Relaxed structures from a DFT study of GaN (P63mc); wurtzite structure, in compression along [10-10]

They can include metastable forms, forms that only their symmetry keeps from distorting, and reference structures, such as a clean host or a free molecule. Many lattices were held, and may come from another functional.

The crystal (GaN), relaxed in r2SCAN with its compressive strain held at 0.8% and its other strains free:
{"group": "Cmc2_1", "cell": {"a": 3.196, "b": 5.477, "c": 5.198}, "sites": [["Ga", "4a", 0, 0.1672, 0.4995], ["N", "4a", 0, 0.1676, 0.1235]]}

The crystal (GaN), relaxed in r2SCAN with its compressive strain held at 2% and its other strains free:
{"group": "Cmc2_1", "cell": {"a": 3.21, "b": 5.41, "c": 5.208}, "sites": [["Ga", "4a", 0, 0.3325, 0.501], ["N", "4a", 0, 0.3306, 0.876]]}

The crystal (GaN), relaxed in r2SCAN with its compressive strain held at 4% and its other strains free:
{"group": "Cmc2_1", "cell": {"a": 3.235, "b": 5.3, "c": 5.22}, "sites": [["Ga", "4a", 0, 0.3318, 0.5017], ["N", "4a", 0, 0.3271, 0.8753]]}

The crystal (GaN), relaxed in r2SCAN with its compressive strain held at 6% and its other strains free:
{"group": "Cmc2_1", "cell": {"a": 3.264, "b": 5.189, "c": 5.231}, "sites": [["Ga", "4a", 0, 0.3303, 0.5024], ["N", "4a", 0, 0.3237, 0.8746]]}

The crystal (GaN), relaxed in r2SCAN with its compressive strain held at 8% and its other strains free:
{"group": "Cmc2_1", "cell": {"a": 3.296, "b": 5.079, "c": 5.238}, "sites": [["Ga", "4a", 0, 0.3292, 0.503], ["N", "4a", 0, 0.3194, 0.874]]}

The crystal (GaN), relaxed in r2SCAN with its compressive strain held at 10% and its other strains free:
{"group": "Cmc2_1", "cell": {"a": 3.332, "b": 4.969, "c": 5.243}, "sites": [["Ga", "4a", 0, 0.3289, 0.5035], ["N", "4a", 0, 0.3137, 0.8735]]}

The crystal (GaN), relaxed in r2SCAN with its compressive strain held at 12% and its other strains free:
{"group": "Cmc2_1", "cell": {"a": 3.374, "b": 4.858, "c": 5.241}, "sites": [["Ga", "4a", 0, 0.1737, 0.4962], ["N", "4a", 0, 0.1911, 0.1268]]}

The crystal (GaN), relaxed in r2SCAN with its compressive strain held at 14% and its other strains free:
{"group": "Cmc2_1", "cell": {"a": 3.423, "b": 4.748, "c": 5.237}, "sites": [["Ga", "4a", 0, 0.3245, 0.5039], ["N", "4a", 0, 0.3025, 0.8731]]}

The crystal (GaN), relaxed in r2SCAN with its compressive strain held at 18% and its other strains free:
{"group": "Cmc2_1", "cell": {"a": 3.547, "b": 4.527, "c": 5.201}, "sites": [["Ga", "4a", 0, 0.3171, 0.503], ["N", "4a", 0, 0.2885, 0.874]]}

The crystal (GaN), relaxed in r2SCAN with its compressive strain held at 20% and its other strains free:
{"group": "Cmc2_1", "cell": {"a": 3.638, "b": 4.417, "c": 5.157}, "sites": [["Ga", "4a", 0, 0.1909, 0.4989], ["N", "4a", 0, 0.2203, 0.1241]]}

The crystal (GaN), relaxed in r2SCAN with its compressive strain held at 16% and its other strains free:
{"group": "Cmc2_1", "cell": {"a": 3.481, "b": 4.637, "c": 5.221}, "sites": [["Ga", "4a", 0, 0.321, 0.5035], ["N", "4a", 0, 0.2958, 0.8735]]}

The crystal (GaN), relaxed in r2SCAN with its compressive strain held at 16.96% and its other strains free:
{"group": "Cmc2_1", "cell": {"a": 3.514, "b": 4.584, "c": 5.21}, "sites": [["Ga", "4a", 0, 0.1808, 0.4968], ["N", "4a", 0, 0.2081, 0.1262]]}

The crystal (GaN), relaxed in PBEsol with its compressive strain held at 0.8% and its other strains free:
{"group": "Cmc2_1", "cell": {"a": 3.194, "b": 5.474, "c": 5.197}, "sites": [["Ga", "4a", 0, 0.333, 0.9995], ["N", "4a", 0, 0.3322, 0.6235]]}

The crystal (GaN), relaxed in PBEsol with its compressive strain held at 2% and its other strains free:
{"group": "Cmc2_1", "cell": {"a": 3.208, "b": 5.407, "c": 5.206}, "sites": [["Ga", "4a", 0, 0.1675, 0.001], ["N", "4a", 0, 0.1695, 0.376]]}

The crystal (GaN), relaxed in PBEsol with its compressive strain held at 4% and its other strains free:
{"group": "Cmc2_1", "cell": {"a": 3.232, "b": 5.297, "c": 5.221}, "sites": [["Ga", "4a", 0, 0.1685, 0.0019], ["N", "4a", 0, 0.1727, 0.3751]]}

The crystal (GaN), relaxed in PBEsol with its compressive strain held at 6% and its other strains free:
{"group": "Cmc2_1", "cell": {"a": 3.262, "b": 5.187, "c": 5.231}, "sites": [["Ga", "4a", 0, 0.3307, 0.5026], ["N", "4a", 0, 0.3233, 0.8744]]}

The crystal (GaN), relaxed in PBEsol with its compressive strain held at 8% and its other strains free:
{"group": "Cmc2_1", "cell": {"a": 3.294, "b": 5.076, "c": 5.24}, "sites": [["Ga", "4a", 0, 0.1704, 0.0033], ["N", "4a", 0, 0.1812, 0.3737]]}

The crystal (GaN), relaxed in PBEsol with its compressive strain held at 10% and its other strains free:
{"group": "Cmc2_1", "cell": {"a": 3.331, "b": 4.966, "c": 5.245}, "sites": [["Ga", "4a", 0, 0.3281, 0.5038], ["N", "4a", 0, 0.314, 0.8732]]}

The crystal (GaN), relaxed in PBEsol with its compressive strain held at 12% and its other strains free:
{"group": "Cmc2_1", "cell": {"a": 3.373, "b": 4.856, "c": 5.244}, "sites": [["Ga", "4a", 0, 0.3266, 0.5041], ["N", "4a", 0, 0.3082, 0.8729]]}

The crystal (GaN), relaxed in PBEsol with its compressive strain held at 14% and its other strains free:
{"group": "Cmc2_1", "cell": {"a": 3.423, "b": 4.745, "c": 5.24}, "sites": [["Ga", "4a", 0, 0.3245, 0.5042], ["N", "4a", 0, 0.3018, 0.8728]]}

The crystal (GaN), relaxed in PBEsol with its compressive strain held at 18% and its other strains free:
{"group": "Cmc2_1", "cell": {"a": 3.55, "b": 4.525, "c": 5.2}, "sites": [["Ga", "4a", 0, 0.1827, 0.0031], ["N", "4a", 0, 0.2132, 0.3739]]}

The crystal (GaN), relaxed in PBEsol with its compressive strain held at 16% and its other strains free:
{"group": "Cmc2_1", "cell": {"a": 3.481, "b": 4.635, "c": 5.223}, "sites": [["Ga", "4a", 0, 0.3214, 0.9962], ["N", "4a", 0, 0.2946, 0.6268]]}

The crystal (GaN), relaxed in PBEsol with its compressive strain held at 20% and its other strains free:
{"group": "Cmc2_1", "cell": {"a": 3.638, "b": 4.414, "c": 5.159}, "sites": [["Ga", "4a", 0, 0.309, 0.5013], ["N", "4a", 0, 0.2787, 0.8757]]}

The crystal (GaN), relaxed in RPBE with its compressive strain held at 0.8% and its other strains free:
{"group": "Cmc2_1", "cell": {"a": 3.253, "b": 5.576, "c": 5.292}, "sites": [["Ga", "4a", 0, 0.3331, 0.5004], ["N", "4a", 0, 0.3323, 0.8766]]}

The crystal (GaN), relaxed in RPBE with its compressive strain held at 2% and its other strains free:
{"group": "Cmc2_1", "cell": {"a": 3.266, "b": 5.508, "c": 5.301}, "sites": [["Ga", "4a", 0, 0.3327, 0.5008], ["N", "4a", 0, 0.3306, 0.8762]]}

The crystal (GaN), relaxed in RPBE with its compressive strain held at 4% and its other strains free:
{"group": "Cmc2_1", "cell": {"a": 3.291, "b": 5.396, "c": 5.313}, "sites": [["Ga", "4a", 0, 0.168, 0.4984], ["N", "4a", 0, 0.1726, 0.1246]]}

The crystal (GaN), relaxed in RPBE with its compressive strain held at 6% and its other strains free:
{"group": "Cmc2_1", "cell": {"a": 3.318, "b": 5.284, "c": 5.325}, "sites": [["Ga", "4a", 0, 0.331, 0.5023], ["N", "4a", 0, 0.3239, 0.8747]]}

The crystal (GaN), relaxed in RPBE with its compressive strain held at 8% and its other strains free:
{"group": "Cmc2_1", "cell": {"a": 3.349, "b": 5.171, "c": 5.333}, "sites": [["Ga", "4a", 0, 0.1698, 0.497], ["N", "4a", 0, 0.1804, 0.126]]}

The crystal (GaN), relaxed in RPBE with its compressive strain held at 10% and its other strains free:
{"group": "Cmc2_1", "cell": {"a": 3.385, "b": 5.059, "c": 5.338}, "sites": [["Ga", "4a", 0, 0.1709, 0.4965], ["N", "4a", 0, 0.1853, 0.1265]]}

The crystal (GaN), relaxed in RPBE with its compressive strain held at 12% and its other strains free:
{"group": "Cmc2_1", "cell": {"a": 3.427, "b": 4.946, "c": 5.339}, "sites": [["Ga", "4a", 0, 0.3276, 0.5039], ["N", "4a", 0, 0.3093, 0.8731]]}

The crystal (GaN), relaxed in RPBE with its compressive strain held at 14% and its other strains free:
{"group": "Cmc2_1", "cell": {"a": 3.474, "b": 4.834, "c": 5.334}, "sites": [["Ga", "4a", 0, 0.3255, 0.5041], ["N", "4a", 0, 0.3034, 0.8729]]}

The crystal (GaN), relaxed in RPBE with its compressive strain held at 16% and its other strains free:
{"group": "Cmc2_1", "cell": {"a": 3.53, "b": 4.722, "c": 5.325}, "sites": [["Ga", "4a", 0, 0.3231, 0.5041], ["N", "4a", 0, 0.2966, 0.8729]]}

The crystal (GaN), relaxed in RPBE with its compressive strain held at 20% and its other strains free:
{"group": "Cmc2_1", "cell": {"a": 3.685, "b": 4.497, "c": 5.271}, "sites": [["Ga", "4a", 0, 0.3122, 0.5022], ["N", "4a", 0, 0.2811, 0.8748]]}

The crystal (GaN), relaxed in RPBE with its compressive strain held at 19% and its other strains free:
{"group": "Cmc2_1", "cell": {"a": 3.636, "b": 4.553, "c": 5.291}, "sites": [["Ga", "4a", 0, 0.3172, 0.5032], ["N", "4a", 0, 0.2848, 0.8738]]}

The crystal (GaN), relaxed in RPBE with its compressive strain held at 17.11% and its other strains free:
{"group": "Cmc2_1", "cell": {"a": 3.567, "b": 4.659, "c": 5.314}, "sites": [["Ga", "4a", 0, 0.1791, 0.4962], ["N", "4a", 0, 0.2076, 0.1268]]}

The crystal (GaN), relaxed in RPBE with its compressive strain held at 18% and its other strains free:
{"group": "Cmc2_1", "cell": {"a": 3.6, "b": 4.609, "c": 5.303}, "sites": [["Ga", "4a", 0, 0.3187, 0.5034], ["N", "4a", 0, 0.2891, 0.8736]]}
